Relaxed structures from a DFT study of interstitial H in amorphous Ga-Zn oxide (Ga:Zn = 2:1)

They can include metastable forms and reference structures, such as a clean host or a free molecule. Learned potentials proposed many of the starting structures, and made any amorphous part.

A periodic cell (Ga48HO96Zn24, charge +1), relaxed in HSE06:
169
Lattice="12.7882 0 0 0 12.7882 0 0 0 12.7882" pbc="T T T"
O 12.47 1.523 0.136
O 8.857 6.279 0.106
Ga 2.326 7.666 0.134
O 8.478 10.598 0.068
Ga 5.633 3.451 0.169
O 5.976 5.32 0.34
Zn 5.115 9.121 0.498
O 7.043 2.356 0.615
O 0.991 6.434 0.577
Zn 7.132 7.031 0.581
O 11.117 11.952 0.661
O 3.704 0.702 0.783
Ga 0.025 12.68 0.939
Ga 11.938 3.106 1.039
O 4.085 7.479 1.053
Zn 2.031 4.734 1.238
O 1.585 9.026 1.227
O 10.951 9.052 1.235
Ga 4.3 11.825 1.341
O 7.974 0.078 1.4
O 5.784 10.729 1.513
Zn 9.945 0.415 1.566
O 11.128 4.89 1.634
Zn 12.609 8.145 1.591
Ga 7.571 11.046 1.592
Ga 9.524 5.897 1.734
O 10.403 2.317 1.847
O 4.931 3.298 1.903
O 0.715 3.535 1.922
Ga 6.937 1.386 2.2
Ga 3.952 1.789 2.274
H 11.767 5.208 2.281
O 7.59 7.772 2.332
Zn 6.358 4.616 2.433
O 8.306 4.66 2.361
Zn 9.494 8.837 2.601
O 5.366 0.587 2.719
O 2.645 5.701 2.801
Ga 4.057 6.854 2.812
Zn 2.487 9.525 2.845
O 3.193 11.438 2.76
O 0.393 12.62 2.752
Ga 9.296 3.247 2.946
O 10.028 6.977 3.095
O 8.419 10.386 3.072
O 5.55 6.016 3.383
O 0.176 7.349 3.419
O 10.18 12.596 3.448
O 2.73 2.009 3.595
O 7.836 2.256 3.558
O 3.881 8.504 3.613
Zn 0.916 3.03 3.765
Ga 1.81 12.008 3.832
Ga 6.934 7.169 3.904
Ga 11.845 0.124 4.047
Ga 1.421 6.135 4.096
O 1.294 10.251 4.172
Ga 11.351 7.403 4.288
O 12.255 1.863 4.413
O 10.91 9.208 4.362
Ga 8.954 11.555 4.384
Zn 5.538 12.417 4.394
O 9.882 3.69 4.667
O 0.425 4.727 4.731
O 7.472 12.647 4.663
Ga 12.506 10.022 5.008
O 7.753 5.993 5.087
Ga 4.61 9.016 5.206
Ga 8.128 1.452 5.252
O 5.166 10.782 5.265
O 1.957 0.151 5.432
Ga 3.112 1.632 5.393
O 2.637 6.568 5.396
O 6.087 7.947 5.36
Ga 9.358 5.299 5.459
O 12.271 11.812 5.464
O 4.857 1.096 5.612
Ga 11.017 2.457 5.586
O 10.998 6.177 5.607
O 9.787 1.145 5.971
O 9.47 11.103 6.061
Zn 3.237 4.902 6.151
O 2.618 3.118 6.288
Ga 12.406 5.104 6.426
O 12.368 8.848 6.411
Zn 6.363 6.294 6.527
Zn 10.306 9.379 6.473
O 7.36 2.407 6.67
O 3.595 8.964 6.771
O 11.774 3.4 6.913
Ga 5.553 11.15 7.015
Ga 0.772 12.681 6.966
Ga 5.858 1.376 7.132
Zn 2.189 7.328 7.127
O 4.899 5.173 7.151
O 9.023 5.015 7.275
Ga 10.337 12.329 7.266
O 11.917 0.701 7.43
O 1.217 5.471 7.405
O 9.283 8.001 7.411
O 6.594 12.522 7.569
O 1.112 11.023 7.744
O 6.248 9.664 7.784
O 3.912 11.629 7.766
Ga 8.384 3.423 7.951
Ga 2.751 10.165 7.962
O 1.929 0.974 8.088
Ga 12.654 9.582 8.082
O 11.054 10.705 8.058
Zn 2.032 2.937 8.153
O 11.598 5.816 8.195
Ga 7.745 8.681 8.182
Ga 9.91 6.427 8.26
Zn 4.944 8.294 8.299
O 6.683 7.152 8.359
O 4.763 1.717 8.546
Ga 11.716 2.256 8.522
O 1.507 8.641 8.519
O 3.498 7.012 8.728
Ga 3.51 0.351 8.769
O 9.817 2.581 8.791
O 9.295 12.569 8.806
Ga 4.333 5.361 8.891
Ga 0.356 5.25 9.026
O 7.158 3.81 9.204
O 0.302 3.396 9.283
O 11.538 8.639 9.311
Zn 7.408 11.925 9.287
O 3.09 4.086 9.375
O 8.401 9.9 9.455
O 3.728 9.631 9.629
Zn 7.177 5.699 9.706
Ga 10.283 9.996 9.666
Ga 9.192 1.245 9.908
Zn 6.037 2.395 9.929
O 9.045 6.333 9.902
Ga 2.603 8.093 10.028
O 11.922 1.295 10.164
O 7.342 0.994 10.32
O 5.358 5.563 10.417
O 0.856 6.196 10.467
O 3.642 12.483 10.475
Zn 12.567 8.037 10.725
O 6.354 10.928 10.748
Ga 4.524 10.892 10.798
Ga 3.23 3.491 11.098
O 11.008 10.878 11.101
Ga 0.159 2.41 11.174
O 1.979 2.198 11.302
O 4.905 2.779 11.45
O 1.419 8.771 11.395
O 9.445 8.826 11.443
Ga 7.665 9.656 11.392
Zn 11.199 12.766 11.425
Ga 9.709 7.029 11.476
O 3.481 7.368 11.495
O 9.624 1.077 11.672
Zn 2.627 0.506 11.949
O 11.467 6.925 11.896
Ga 12.763 5.662 12.028
O 12.294 3.921 12.093
Ga 4.589 6.025 12.059
O 6.508 8.394 12.142
Zn 7.814 0.998 12.255
O 3.255 4.715 12.485
Zn 1.808 10.325 12.475
O 1.23 12.067 12.543
O 3.855 10.585 12.569
Ga 10.355 10.21 12.722

A periodic cell (Ga48HO96Zn24, charge +1), relaxed in r2SCAN:
169
Lattice="12.7882 0 0 0 12.7882 0 0 0 12.7882" pbc="T T T"
O 8.851 6.253 0.126
O 8.518 10.585 0.065
O 12.49 1.56 0.18
Ga 5.637 3.401 0.176
Ga 2.354 7.679 0.167
O 5.934 5.275 0.329
Zn 7.06 6.945 0.455
Zn 5.105 9.092 0.508
O 7.03 2.295 0.623
O 0.983 6.465 0.611
O 11.135 11.943 0.608
O 3.713 0.689 0.767
Ga 0.031 12.693 0.935
Ga 11.88 3.13 1.088
O 4.1 7.457 1.091
Zn 2.004 4.714 1.24
O 11.069 9.111 1.249
O 1.621 9.041 1.257
Ga 4.348 11.823 1.335
O 7.997 0.03 1.422
Zn 9.96 0.386 1.544
O 5.811 10.684 1.529
Zn 12.659 8.07 1.589
Ga 7.601 10.996 1.593
O 10.379 2.259 1.839
O 4.864 3.308 1.886
O 10.811 4.798 1.918
Ga 9.213 6.142 1.919
O 0.642 3.603 1.972
Ga 6.996 1.355 2.244
Ga 3.947 1.767 2.269
O 7.638 7.455 2.285
O 8.179 4.691 2.432
Zn 6.269 4.573 2.491
H 11.478 5.139 2.532
O 5.38 0.586 2.71
Zn 9.808 9.05 2.735
O 2.625 5.67 2.797
O 3.261 11.466 2.784
O 0.402 12.611 2.751
Ga 9.369 3.377 2.881
Ga 4.029 6.837 2.858
Zn 2.533 9.552 2.853
O 8.421 10.316 3.103
O 10.081 7.148 3.173
O 10.213 12.487 3.416
O 7.907 2.298 3.53
O 5.479 5.96 3.483
O 0.188 7.369 3.451
O 2.701 1.954 3.587
O 3.913 8.515 3.615
Zn 0.904 3.007 3.782
Ga 1.858 12.063 3.816
Ga 6.911 7.094 3.92
Ga 11.855 0.063 4.065
Ga 1.402 6.103 4.093
O 1.354 10.303 4.167
O 12.261 1.815 4.422
Ga 11.415 7.407 4.407
Ga 8.898 11.59 4.371
Zn 5.492 12.413 4.385
O 10.98 9.23 4.593
O 7.441 12.711 4.585
O 9.891 3.69 4.684
O 0.396 4.704 4.747
O 7.746 5.96 5.133
Ga 12.665 9.983 5.13
Ga 8.145 1.504 5.214
Ga 4.612 9.011 5.226
O 5.198 10.776 5.271
Ga 3.102 1.647 5.411
O 2.619 6.59 5.376
O 6.104 7.943 5.367
O 1.954 0.157 5.455
Ga 9.354 5.274 5.513
O 12.261 11.771 5.524
O 4.853 1.105 5.61
Ga 11.024 2.448 5.58
O 10.996 6.162 5.675
O 9.794 1.12 5.95
O 9.327 11.156 6.077
Zn 3.151 4.947 6.221
O 2.572 3.127 6.296
O 0.049 8.645 6.379
Zn 10.121 9.437 6.438
Ga 12.409 5.078 6.462
Zn 6.328 6.263 6.533
O 7.375 2.412 6.669
O 3.558 8.971 6.77
O 11.787 3.365 6.931
Zn 1.992 7.474 7
Ga 5.56 11.143 7.029
Ga 0.769 12.665 6.984
Ga 5.872 1.375 7.128
O 4.876 5.136 7.146
Ga 10.334 12.326 7.236
O 9.043 5.003 7.328
O 1.238 5.484 7.401
O 9.271 7.984 7.401
O 11.911 0.672 7.471
O 6.617 12.517 7.568
O 6.219 9.636 7.804
O 1.092 10.998 7.752
O 3.913 11.629 7.769
O 11.039 10.581 7.917
Ga 8.391 3.405 7.978
Ga 12.662 9.489 8.044
Ga 2.747 10.167 8.005
O 1.92 0.957 8.117
Zn 2.018 2.912 8.169
O 11.621 5.787 8.238
Ga 7.716 8.639 8.191
Ga 9.94 6.432 8.294
Zn 4.905 8.262 8.285
O 6.662 7.112 8.363
O 4.768 1.724 8.542
Ga 11.726 2.245 8.548
O 1.509 8.647 8.603
O 3.481 7.001 8.724
Ga 3.521 0.351 8.778
O 9.819 2.538 8.8
O 9.346 12.494 8.831
Ga 4.312 5.357 8.883
Ga 0.412 5.254 9.046
O 7.163 3.789 9.233
O 0.303 3.398 9.319
O 11.519 8.563 9.274
Zn 7.417 11.899 9.286
O 3.06 4.079 9.371
O 8.401 9.872 9.442
O 3.736 9.622 9.649
Ga 10.285 9.951 9.617
Zn 7.171 5.682 9.713
Ga 9.204 1.196 9.917
Zn 6.037 2.377 9.939
O 9.035 6.343 9.919
Ga 2.606 8.053 10.048
O 11.919 1.298 10.202
O 7.344 0.964 10.309
O 5.346 5.525 10.414
O 0.908 6.215 10.484
O 3.669 12.481 10.485
Zn 12.569 8.088 10.738
Ga 4.542 10.876 10.809
O 6.38 10.93 10.762
O 11.061 10.829 11.038
Ga 3.213 3.47 11.091
Ga 0.14 2.422 11.234
O 1.964 2.18 11.313
O 4.887 2.752 11.449
O 1.425 8.764 11.432
O 9.475 8.81 11.447
Ga 7.686 9.642 11.394
Zn 11.216 12.717 11.397
Ga 9.717 6.999 11.514
O 3.516 7.387 11.524
O 9.619 1.001 11.686
Zn 2.635 0.494 11.943
O 11.489 6.949 11.907
Ga 0.002 5.687 12.03
Ga 4.553 5.975 12.047
O 12.258 3.958 12.149
O 6.5 8.398 12.128
Zn 7.804 0.942 12.26
O 3.178 4.714 12.464
Zn 1.81 10.328 12.496
O 1.226 12.069 12.525
O 3.87 10.578 12.585
Ga 10.397 10.183 12.684

A periodic cell (Ga48HO96Zn24, charge +1), relaxed in HSE06:
169
Lattice="12.7882 0 0 0 12.7882 0 0 0 12.7882" pbc="T T T"
O 8.827 6.23 0.107
O 8.503 10.579 0.077
O 12.484 1.549 0.181
Ga 5.625 3.405 0.176
Ga 2.348 7.672 0.157
O 5.905 5.276 0.322
Zn 7.048 6.938 0.442
Zn 5.103 9.098 0.491
O 7.021 2.31 0.627
O 0.979 6.462 0.595
O 11.124 11.956 0.639
O 3.725 0.675 0.775
Ga 0.023 12.689 0.95
Ga 11.868 3.116 1.085
O 4.087 7.47 1.084
Zn 1.992 4.728 1.248
O 1.619 9.03 1.248
O 11.083 9.112 1.215
Ga 4.321 11.801 1.337
O 7.978 0.034 1.414
O 5.797 10.689 1.528
Zn 9.94 0.371 1.589
Zn 12.66 8.071 1.596
Ga 7.586 11.004 1.6
O 10.382 2.243 1.858
O 4.863 3.293 1.883
O 10.793 4.766 1.893
Ga 9.188 6.103 1.894
O 0.631 3.599 1.96
Ga 6.986 1.362 2.232
Ga 3.953 1.751 2.274
O 7.625 7.419 2.275
O 8.167 4.656 2.433
Zn 6.253 4.566 2.495
H 11.45 5.13 2.495
O 5.389 0.588 2.726
Zn 9.813 9.049 2.69
O 2.62 5.688 2.803
Ga 4.03 6.844 2.842
O 3.218 11.449 2.769
O 0.393 12.6 2.765
Ga 9.363 3.354 2.89
Zn 2.505 9.536 2.868
O 10.092 7.119 3.097
O 8.417 10.316 3.091
O 10.204 12.482 3.446
O 7.917 2.252 3.537
O 5.468 5.959 3.48
O 0.205 7.368 3.47
O 2.714 1.972 3.585
O 3.891 8.501 3.63
Zn 0.9 3.018 3.77
Ga 1.834 12.03 3.834
Ga 6.913 7.076 3.91
Ga 11.842 0.1 4.064
Ga 1.414 6.111 4.115
O 1.347 10.273 4.218
Ga 11.389 7.416 4.349
O 12.251 1.842 4.418
O 10.979 9.25 4.395
Ga 8.931 11.529 4.405
Zn 5.538 12.412 4.398
O 7.479 12.656 4.647
O 9.885 3.684 4.685
O 0.419 4.709 4.757
O 7.765 5.967 5.123
Ga 12.574 10.034 5.063
Ga 8.162 1.468 5.221
Ga 4.635 9.005 5.215
O 6.122 7.943 5.343
O 5.189 10.773 5.271
O 1.963 0.153 5.447
Ga 3.115 1.628 5.393
O 2.646 6.549 5.401
Ga 9.366 5.272 5.502
O 12.281 11.817 5.505
O 4.863 1.098 5.607
Ga 11.022 2.453 5.591
O 11.002 6.168 5.628
O 9.808 1.117 5.958
Zn 3.268 4.887 6.132
O 9.447 11.086 6.084
O 2.623 3.116 6.283
O 12.394 8.823 6.427
Ga 12.409 5.09 6.452
Zn 6.375 6.295 6.545
Zn 10.321 9.386 6.504
O 7.383 2.395 6.662
O 3.618 8.947 6.781
O 11.776 3.384 6.931
Ga 5.564 11.139 7.022
Ga 0.772 12.675 6.981
Ga 5.877 1.367 7.123
O 4.912 5.164 7.15
Zn 2.205 7.307 7.136
O 9.032 5.005 7.312
Ga 10.339 12.325 7.271
O 1.221 5.461 7.424
O 9.298 7.995 7.429
O 11.919 0.69 7.469
O 6.606 12.513 7.567
O 1.123 11.008 7.746
O 6.258 9.652 7.793
O 3.921 11.618 7.768
Ga 8.384 3.406 7.962
Ga 2.765 10.152 7.965
O 1.933 0.97 8.096
Zn 2.016 2.933 8.147
Ga 12.672 9.564 8.099
O 11.063 10.689 8.052
O 11.603 5.809 8.214
Ga 7.754 8.671 8.191
Ga 9.918 6.423 8.292
Zn 4.951 8.286 8.325
O 6.689 7.144 8.371
O 4.775 1.706 8.535
O 1.526 8.631 8.528
Ga 11.718 2.25 8.55
O 3.503 6.997 8.743
Ga 3.519 0.345 8.765
O 9.814 2.564 8.8
O 9.298 12.552 8.816
Ga 4.328 5.339 8.881
Ga 0.362 5.248 9.045
O 7.153 3.795 9.207
O 0.296 3.397 9.313
O 11.554 8.628 9.321
Zn 7.408 11.922 9.293
O 3.086 4.065 9.367
O 8.411 9.882 9.47
O 3.743 9.619 9.636
Zn 7.181 5.682 9.711
Ga 10.292 9.981 9.66
Ga 9.185 1.232 9.916
Zn 6.027 2.384 9.934
O 9.044 6.329 9.926
Ga 2.606 8.085 10.042
O 11.912 1.306 10.201
O 7.334 0.985 10.323
O 5.35 5.54 10.406
O 0.868 6.197 10.482
O 3.65 12.475 10.472
Zn 12.564 8.051 10.762
Ga 4.537 10.886 10.8
O 6.369 10.929 10.755
Ga 3.201 3.464 11.09
O 11.027 10.868 11.081
Ga 0.135 2.414 11.235
O 1.956 2.179 11.317
O 4.881 2.769 11.448
O 1.429 8.771 11.409
Ga 7.685 9.648 11.395
Zn 11.192 12.754 11.429
Ga 9.706 7.001 11.52
O 3.497 7.374 11.513
O 9.466 8.807 11.462
O 9.611 1.054 11.677
Zn 2.63 0.49 11.949
O 11.472 6.923 11.917
Ga 12.773 5.668 12.035
Ga 4.534 5.962 12.027
O 12.253 3.943 12.15
O 6.5 8.404 12.122
Zn 7.807 0.966 12.264
O 3.165 4.71 12.455
Zn 1.804 10.326 12.499
O 3.866 10.578 12.571
O 1.228 12.068 12.555
Ga 10.383 10.2 12.697

A periodic cell (Ga48HO96Zn24, charge +1), relaxed in r2SCAN:
169
Lattice="12.7882 0 0 0 12.7882 0 0 0 12.7882" pbc="T T T"
O 12.295 1.558 0.085
O 8.812 6.345 0.13
Ga 10.426 10.365 0.101
Ga 5.66 3.443 0.204
Ga 2.285 7.66 0.158
O 8.503 10.357 0.244
O 5.939 5.303 0.349
O 7.065 2.316 0.616
O 0.912 6.448 0.578
Zn 7.058 6.938 0.711
Zn 5.026 9.065 0.675
O 3.71 0.683 0.804
O 11.077 11.895 0.886
Ga 12.717 12.726 0.862
Ga 11.877 3.14 1.131
O 4.003 7.429 1.104
Zn 1.973 4.712 1.213
O 1.55 9.033 1.245
O 10.9 8.967 1.192
Ga 4.306 11.808 1.376
O 7.939 12.775 1.396
Zn 12.574 8.088 1.554
O 5.767 10.681 1.58
Ga 9.55 5.787 1.684
Ga 7.551 10.958 1.723
Zn 9.871 0.283 1.794
O 4.96 3.268 1.942
O 0.768 3.411 1.876
O 10.841 4.538 1.873
O 10.461 2.077 1.971
Ga 6.969 1.385 2.224
Ga 3.964 1.767 2.297
O 8.219 4.652 2.386
O 7.445 7.881 2.363
Zn 9.387 8.779 2.536
Zn 6.336 4.546 2.573
O 5.396 0.561 2.748
O 0.392 12.658 2.709
O 2.603 5.647 2.792
O 3.19 11.406 2.778
Ga 9.457 3.331 2.852
Ga 4.001 6.819 2.875
Zn 2.438 9.494 2.883
O 9.932 6.962 3.034
O 8.418 10.342 3.208
O 5.507 5.994 3.434
O 0.185 7.378 3.407
O 7.945 2.217 3.526
O 2.755 1.999 3.624
O 3.882 8.513 3.622
O 10.187 12.491 3.62
Zn 0.932 3.026 3.743
Ga 1.801 12.03 3.8
Ga 6.892 7.169 3.931
Ga 11.881 0.129 4.051
Ga 1.381 6.114 4.074
Ga 11.312 7.327 4.161
O 1.247 10.276 4.174
O 12.311 1.855 4.449
O 10.894 9.149 4.366
Zn 5.584 12.415 4.428
Ga 8.976 11.466 4.559
O 9.845 3.637 4.697
O 0.439 4.696 4.748
O 7.522 12.609 4.785
Ga 12.462 10.034 5.02
O 7.726 5.983 5.095
Ga 8.22 1.464 5.222
Ga 4.606 9.027 5.23
O 5.208 10.783 5.298
O 2 0.139 5.43
Ga 3.154 1.628 5.419
Ga 9.339 5.274 5.428
O 2.622 6.575 5.363
O 6.071 7.94 5.408
O 12.265 11.832 5.519
Ga 11.04 2.462 5.573
O 10.985 6.173 5.559
O 4.9 1.078 5.657
O 9.845 1.122 6.045
Zn 3.169 4.911 6.173
O 9.598 10.998 6.224
O 2.635 3.099 6.331
Ga 12.409 5.129 6.412
Zn 10.28 9.151 6.368
Zn 6.349 6.274 6.549
O 12.283 8.954 6.496
O 7.413 2.392 6.66
O 3.555 8.944 6.771
O 11.789 3.423 6.899
Ga 0.856 12.69 6.961
Zn 2.197 7.347 7.112
Ga 5.617 11.154 7.053
Ga 5.934 1.355 7.162
O 9.02 4.984 7.246
O 4.87 5.166 7.157
Ga 10.479 12.336 7.267
O 1.255 5.475 7.395
O 9.258 7.895 7.387
O 12.026 0.747 7.455
O 6.688 12.504 7.64
O 1.193 11.041 7.749
O 6.178 9.6 7.784
O 3.977 11.626 7.798
Ga 8.389 3.413 7.948
Ga 2.802 10.168 7.985
O 1.997 0.955 8.142
Ga 7.734 8.684 8.125
Ga 12.674 9.642 8.149
Zn 2.062 2.904 8.192
O 11.63 5.811 8.158
Ga 9.911 6.349 8.257
Zn 4.934 8.232 8.33
O 6.701 7.127 8.386
Ga 11.75 2.336 8.482
O 1.486 8.642 8.542
O 11.352 10.991 8.475
O 4.851 1.689 8.599
O 3.471 6.995 8.745
Ga 3.585 0.334 8.817
O 9.87 2.699 8.843
Ga 4.314 5.336 8.902
O 9.546 12.687 8.926
Ga 0.39 5.261 9.018
O 8.514 10.116 8.993
O 7.162 3.735 9.228
O 11.47 8.553 9.246
O 0.315 3.404 9.32
Zn 7.61 11.884 9.286
O 3.079 4.059 9.409
Zn 7.161 5.645 9.704
O 3.732 9.609 9.664
Ga 10.16 9.774 9.73
O 9.073 6.101 9.892
Ga 9.313 1.375 9.986
Zn 6.094 2.318 10.009
Ga 2.561 8.079 10.049
Zn 11.462 12.242 10.048
O 11.862 1.301 10.127
O 7.495 0.939 10.41
O 5.348 5.55 10.423
O 0.842 6.24 10.458
O 3.728 12.462 10.531
Zn 12.528 8.072 10.711
O 6.426 10.826 10.801
Ga 4.562 10.831 10.851
O 9.09 8.692 11.045
Ga 3.226 3.45 11.134
O 10.915 10.741 11.147
Ga 0.123 2.39 11.228
O 1.954 2.156 11.323
Ga 9.618 6.968 11.423
O 1.371 8.799 11.405
O 4.914 2.741 11.489
O 3.435 7.358 11.517
Ga 7.52 9.535 11.618
O 9.672 1.247 11.796
O 11.388 6.948 11.848
Zn 2.643 0.474 11.969
Ga 12.711 5.685 11.995
O 12.264 3.944 12.113
Ga 4.57 6.025 12.067
H 10.575 1.317 12.17
Zn 7.814 0.893 12.334
O 6.349 8.288 12.278
O 3.222 4.706 12.488
Zn 1.785 10.343 12.523
O 1.17 12.086 12.497
O 3.844 10.565 12.615

A periodic cell (Ga48HO96Zn24, charge +1), relaxed in HSE06:
169
Lattice="12.7882 0 0 0 12.7882 0 0 0 12.7882" pbc="T T T"
O 12.293 1.556 0.087
O 8.809 6.34 0.129
Ga 10.424 10.378 0.104
Ga 5.658 3.448 0.212
Ga 2.281 7.656 0.159
O 8.504 10.368 0.244
O 5.92 5.307 0.334
O 7.056 2.32 0.625
O 0.912 6.443 0.566
Zn 7.052 6.933 0.703
Zn 5.027 9.071 0.662
O 3.721 0.679 0.812
O 11.082 11.899 0.89
Ga 12.718 12.729 0.867
Ga 11.869 3.138 1.127
O 3.983 7.46 1.118
Zn 1.966 4.724 1.22
O 1.545 9.03 1.241
O 10.901 8.982 1.188
Ga 4.299 11.801 1.375
O 7.944 12.781 1.397
Zn 12.573 8.101 1.564
O 5.77 10.693 1.574
Ga 9.533 5.782 1.686
Ga 7.552 10.968 1.72
Zn 9.877 0.282 1.806
O 4.963 3.263 1.945
O 0.753 3.421 1.873
O 10.818 4.529 1.858
O 10.459 2.079 1.969
Ga 6.974 1.382 2.225
Ga 3.976 1.759 2.304
O 8.21 4.646 2.391
O 7.452 7.866 2.366
Zn 9.383 8.777 2.524
Zn 6.328 4.529 2.607
O 0.391 12.662 2.712
O 5.406 0.569 2.758
Ga 9.456 3.332 2.848
O 2.6 5.66 2.798
O 3.18 11.408 2.772
Ga 3.997 6.829 2.872
Zn 2.436 9.495 2.882
O 9.945 6.964 3.015
O 8.423 10.35 3.199
O 5.502 6.002 3.424
O 0.176 7.369 3.41
O 7.947 2.213 3.528
O 2.766 2.007 3.622
O 3.864 8.507 3.644
O 10.197 12.488 3.627
Zn 0.923 3.028 3.736
Ga 1.793 12.022 3.8
Ga 6.89 7.164 3.929
Ga 11.886 0.13 4.056
Ga 1.378 6.117 4.08
Ga 11.306 7.321 4.16
O 1.234 10.275 4.163
O 12.304 1.855 4.448
O 10.903 9.138 4.382
Zn 5.597 12.418 4.44
Ga 8.984 11.465 4.556
O 9.842 3.637 4.691
O 0.441 4.7 4.751
O 7.534 12.607 4.788
Ga 12.461 10.034 5.025
O 7.729 5.982 5.09
Ga 8.226 1.46 5.221
Ga 4.609 9.026 5.234
O 5.206 10.781 5.303
O 1.997 0.142 5.421
Ga 3.153 1.627 5.413
Ga 9.336 5.266 5.428
O 2.605 6.569 5.376
O 6.071 7.938 5.398
O 12.28 11.832 5.513
Ga 11.037 2.466 5.568
O 10.979 6.162 5.55
O 4.894 1.075 5.664
O 9.85 1.126 6.041
Zn 3.184 4.906 6.157
O 9.614 11.004 6.219
O 2.646 3.097 6.325
Ga 12.404 5.124 6.41
Zn 10.289 9.152 6.381
Zn 6.353 6.28 6.547
O 12.29 8.97 6.507
O 7.414 2.377 6.66
O 3.567 8.944 6.78
O 11.783 3.421 6.895
Ga 0.862 12.689 6.959
Zn 2.194 7.342 7.127
Ga 5.614 11.143 7.057
Ga 5.935 1.342 7.159
O 9.006 4.977 7.241
O 4.866 5.178 7.157
Ga 10.484 12.337 7.271
O 1.231 5.481 7.401
O 9.262 7.893 7.397
O 12.031 0.744 7.455
O 6.682 12.493 7.635
O 6.193 9.596 7.777
O 1.203 11.046 7.752
O 3.981 11.616 7.809
Ga 8.385 3.403 7.942
Ga 2.805 10.163 7.987
O 2.009 0.952 8.132
Ga 7.742 8.682 8.131
Zn 2.06 2.903 8.183
O 11.609 5.803 8.155
Ga 12.683 9.657 8.155
Ga 9.893 6.337 8.255
Zn 4.941 8.234 8.332
O 6.706 7.13 8.384
Ga 11.746 2.332 8.478
O 11.359 11 8.474
O 4.863 1.67 8.6
O 1.499 8.659 8.552
Ga 3.588 0.328 8.815
O 9.864 2.691 8.831
O 3.471 6.998 8.754
Ga 4.3 5.335 8.896
O 9.55 12.692 8.925
Ga 0.363 5.251 9.014
O 8.525 10.107 9.001
O 7.166 3.729 9.222
O 0.309 3.399 9.308
O 11.493 8.583 9.258
Zn 7.621 11.883 9.274
O 3.089 4.045 9.408
Zn 7.159 5.636 9.695
O 3.747 9.613 9.668
Ga 10.167 9.776 9.743
O 9.068 6.109 9.895
Ga 9.313 1.379 9.983
Zn 6.093 2.317 10.011
Zn 11.462 12.244 10.04
O 11.859 1.307 10.125
Ga 2.584 8.097 10.056
O 7.506 0.946 10.412
O 5.342 5.546 10.405
O 0.815 6.217 10.457
O 3.725 12.461 10.528
Zn 12.544 8.042 10.703
O 6.429 10.823 10.8
Ga 4.571 10.841 10.851
Ga 3.222 3.44 11.132
O 9.092 8.693 11.052
Ga 0.118 2.385 11.231
O 10.9 10.757 11.152
O 1.948 2.153 11.324
Ga 9.614 6.969 11.427
O 1.383 8.79 11.405
O 4.917 2.754 11.493
O 3.436 7.347 11.524
Ga 7.526 9.543 11.622
O 9.678 1.284 11.788
O 11.382 6.941 11.844
Zn 2.644 0.473 11.975
Ga 12.696 5.677 11.999
Ga 4.558 5.999 12.04
O 12.258 3.937 12.112
H 10.577 1.34 12.163
Zn 7.83 0.924 12.336
O 6.361 8.301 12.284
O 3.213 4.697 12.48
Zn 1.787 10.338 12.523
O 1.174 12.084 12.514
O 3.849 10.573 12.61
